Relaxed structures from a DFT study of a free-standing 0.64 nm thick (0001) film of Ru (P63/mmc); 3 atomic layers, with 7.9 F atoms/nm² adsorbed in an ordered layer on the top face

They can include metastable forms, forms that only their symmetry keeps from distorting, and reference structures, such as a clean host or a free molecule. Many lattices were held, and may come from another functional.

A film (1 F and 6 Ru atoms), relaxed in PBEsol:
7
Lattice="4.063 2.3458 0 -1.3543 2.3458 0 0 0 19.3" pbc="T T F"
Ru 0.168 3.024 7.504
Ru 2.873 3.033 7.507
Ru 1.519 3.812 9.539
Ru 0.153 1.461 9.579
Ru 2.81 2.983 11.58
Ru 0.173 3.053 11.581
F 1.818 2.232 13.246

A film (1 F and 6 Ru atoms), relaxed in PBEsol:
7
Lattice="4.063 2.3458 0 -1.3543 2.3458 0 0 0 19.3" pbc="T T F"
Ru 1.436 0.833 7.595
Ru 2.791 3.179 7.592
Ru 0.082 1.615 9.626
Ru 2.78 1.609 9.669
Ru 1.368 0.794 11.666
Ru 2.807 3.188 11.67
F 0.282 0.167 13.328

A film (1 F and 6 Ru atoms), relaxed in r2SCAN:
7
Lattice="4.063 2.3458 0 -1.3543 2.3458 0 0 0 19.3" pbc="T T F"
Ru 1.433 0.831 7.575
Ru 2.796 3.182 7.569
Ru 0.083 1.615 9.625
Ru 2.781 1.61 9.665
Ru 1.377 0.799 11.683
Ru 2.799 3.184 11.682
F 0.277 0.164 13.347

A film (1 F and 6 Ru atoms), relaxed in PBEsol:
7
Lattice="4.063 2.3458 0 -1.3543 2.3458 0 0 0 19.3" pbc="T T F"
Ru 1.349 0.781 7.587
Ru 2.715 3.133 7.576
Ru 0 1.566 9.631
Ru 2.716 1.57 9.631
Ru 1.36 0.787 11.664
Ru 2.722 3.137 11.657
F 1.366 0.791 13.561

A film (1 F and 6 Ru atoms), relaxed in r2SCAN:
7
Lattice="4.063 2.3458 0 -1.3543 2.3458 0 0 0 19.3" pbc="T T F"
Ru 1.352 0.783 7.568
Ru 2.714 3.133 7.558
Ru 0.001 1.566 9.629
Ru 2.717 1.571 9.628
Ru 1.363 0.789 11.674
Ru 2.721 3.137 11.67
F 1.362 0.788 13.58
